Relaxed surfaces of Sc2MnMo2O12 (Pbcn)

Miller indices refer to the conventional cell with roughly a = 13.2 Å, b = 9.4 Å, c = 9.4 Å. A slab's termination, or an adsorbate's site, needn't be the most stable one. Unless it was free, the lattice is the bulk crystal's, which may come from another functional.

A (100) slab with OH added as an adsorbate (1 H, 4 Mn, 8 Mo, 49 O and 8 Sc atoms, net moment 3 μB), relaxed in r2SCAN with the first 36 atoms held:
70
Lattice="9.4203 0 0 0 9.4697 0 0 0 27.928" pbc="T T F"
O 5.08 3.304 6.131
O 0.37 6.165 6.131
O 7.714 3.474 7.205
O 3.004 5.995 7.205
Mo 5.983 3.895 7.425
Mo 1.273 5.575 7.425
O 1.106 3.785 7.536
O 5.816 5.684 7.536
Sc 9.169 2.459 8.148
Sc 4.459 7.011 8.148
O 7.765 0.871 8.177
O 3.054 8.599 8.177
O 1.165 0.979 8.399
O 5.875 8.49 8.399
O 5.389 3.174 8.954
O 0.679 6.296 8.954
Mn 2.308 0.14 9.21
Mn 7.018 9.329 9.21
O 3.386 1.184 9.845
O 8.096 8.286 9.845
O 8.863 3.044 10.04
O 4.153 6.426 10.04
O 6.323 0.751 10.393
O 1.612 8.719 10.393
Sc 4.913 2.303 10.728
Sc 0.203 7.167 10.728
O 3.608 3.875 11.243
O 8.319 5.595 11.243
Mo 8.184 3.853 11.471
Mo 3.474 5.617 11.471
O 6.494 3.393 11.64
O 1.784 6.077 11.64
O 4.39 1.37 12.545
O 9.1 8.099 12.545
O 9.1 3.365 12.883
O 4.39 6.105 12.883
O 6.519 8.137 13.895
Mo 8.228 8.566 13.993
Mo 3.662 1.064 14.111
O 1.97 1.62 14.099
O 8.406 0.831 14.159
O 3.718 8.774 14.4
Sc 0.195 2.444 14.721
Sc 4.849 7.106 14.692
O 6.317 5.494 14.938
O 1.127 4.279 15.245
O 4.569 1.95 15.305
O 7.734 3.331 15.287
O 3.236 5.865 15.412
O 8.936 7.787 15.433
Mn 6.995 4.538 16.043
Mn 2.222 4.935 16.26
O 0.391 1.721 16.582
O 5.243 7.557 16.593
O 8.1 5.365 16.879
O 2.968 3.759 17.03
O 5.904 3.943 17.05
O 1.406 5.86 17.332
Sc 9.176 7.164 17.342
O 3.059 0.899 17.373
Sc 4.626 2.238 17.534
O 5.99 0.705 17.666
Mo 1.352 0.904 17.868
Mo 5.898 8.429 18.024
O 0.825 8.658 18.039
O 7.549 7.759 18.316
O 1.171 1.733 19.326
O 4.387 2.757 19.3
O 4.91 8.158 19.362
H 3.884 3.001 20.076

A (100) slab (4 Mn, 8 Mo, 48 O and 8 Sc atoms, net moment 4 μB), relaxed in r2SCAN with the first 36 atoms held:
68
Lattice="9.4203 0 0 0 9.4697 0 0 0 27.928" pbc="T T F"
O 5.08 3.304 6.131
O 0.37 6.165 6.131
O 7.714 3.474 7.205
O 3.004 5.995 7.205
Mo 5.983 3.895 7.425
Mo 1.273 5.575 7.425
O 1.106 3.785 7.536
O 5.816 5.684 7.536
Sc 9.169 2.459 8.148
Sc 4.459 7.011 8.148
O 7.765 0.871 8.177
O 3.054 8.599 8.177
O 1.165 0.979 8.399
O 5.875 8.49 8.399
O 5.389 3.174 8.954
O 0.679 6.296 8.954
Mn 2.308 0.14 9.21
Mn 7.018 9.329 9.21
O 3.386 1.184 9.845
O 8.096 8.286 9.845
O 8.863 3.044 10.04
O 4.153 6.426 10.04
O 6.323 0.751 10.393
O 1.612 8.719 10.393
Sc 4.913 2.303 10.728
Sc 0.203 7.167 10.728
O 3.608 3.875 11.243
O 8.319 5.595 11.243
Mo 8.184 3.853 11.471
Mo 3.474 5.617 11.471
O 6.494 3.393 11.64
O 1.784 6.077 11.64
O 4.39 1.37 12.545
O 9.1 8.099 12.545
O 9.1 3.365 12.883
O 4.39 6.105 12.883
O 1.815 1.411 13.851
O 6.521 8.091 13.862
Mo 3.497 0.908 13.978
Mo 8.214 8.562 13.984
O 8.335 0.832 14.199
O 3.611 8.635 14.205
Sc 0.157 2.446 14.722
Sc 4.895 7.026 14.718
O 6.263 5.476 15.116
O 1.388 4.101 15.178
O 4.233 1.724 15.381
O 8.933 7.765 15.405
O 7.916 3.412 15.523
O 3.354 5.852 15.512
Mn 6.998 4.548 16.25
Mn 2.278 4.908 16.285
O 0.671 1.616 16.502
O 5.227 7.89 16.526
O 3.011 3.814 17.23
O 5.84 3.853 17.181
O 7.97 5.461 17.189
O 1.339 5.854 17.223
Sc 4.504 2.276 17.284
Sc 9.161 7.186 17.315
O 5.857 0.935 17.876
Mo 1.28 0.906 18.031
O 0.977 8.606 17.992
Mo 5.896 8.608 18.024
O 3.047 1.213 18.172
O 7.594 8.057 18.213
O 0.473 1.6 19.338
O 4.986 8.107 19.35

A (100) slab (4 Mn, 8 Mo, 48 O and 8 Sc atoms, net moment 4 μB), relaxed in HSE06+D4 with the first 36 atoms held:
68
Lattice="9.4203 0 0 0 9.4697 0 0 0 27.928" pbc="T T F"
O 5.08 3.304 6.131
O 0.37 6.165 6.131
O 7.714 3.474 7.205
O 3.004 5.995 7.205
Mo 5.983 3.895 7.425
Mo 1.273 5.575 7.425
O 1.106 3.785 7.536
O 5.816 5.684 7.536
Sc 9.169 2.459 8.148
Sc 4.459 7.011 8.148
O 7.765 0.871 8.177
O 3.054 8.599 8.177
O 1.165 0.979 8.399
O 5.875 8.49 8.399
O 5.389 3.174 8.954
O 0.679 6.296 8.954
Mn 2.308 0.14 9.21
Mn 7.018 9.329 9.21
O 3.386 1.184 9.845
O 8.096 8.286 9.845
O 8.863 3.044 10.04
O 4.153 6.426 10.04
O 6.323 0.751 10.393
O 1.612 8.719 10.393
Sc 4.913 2.303 10.728
Sc 0.203 7.167 10.728
O 3.608 3.875 11.243
O 8.319 5.595 11.243
Mo 8.184 3.853 11.471
Mo 3.474 5.617 11.471
O 6.494 3.393 11.64
O 1.784 6.077 11.64
O 4.39 1.37 12.545
O 9.1 8.099 12.545
O 9.1 3.365 12.883
O 4.39 6.105 12.883
O 1.83 1.372 13.88
O 6.567 8.02 13.902
Mo 3.51 0.895 13.973
Mo 8.232 8.543 13.982
O 8.329 0.805 14.204
O 3.669 8.64 14.196
Sc 0.138 2.435 14.718
Sc 4.901 6.971 14.727
O 1.422 4.06 15.13
O 6.187 5.361 15.129
O 4.228 1.698 15.381
O 8.991 7.754 15.367
O 7.921 3.415 15.531
O 3.253 5.929 15.453
Mn 2.272 4.904 16.22
Mn 6.989 4.515 16.257
O 0.627 1.612 16.503
O 5.266 7.818 16.528
O 3.107 3.869 17.124
O 7.928 5.488 17.129
O 5.912 3.791 17.228
O 1.292 5.762 17.186
Sc 4.5 2.269 17.292
Sc 9.212 7.178 17.27
O 5.805 0.874 17.851
O 1.049 8.589 17.897
Mo 1.256 0.892 17.997
Mo 5.938 8.564 17.992
O 7.652 8.087 18.13
O 2.988 1.297 18.167
O 0.401 1.494 19.301
O 5.09 8.026 19.327
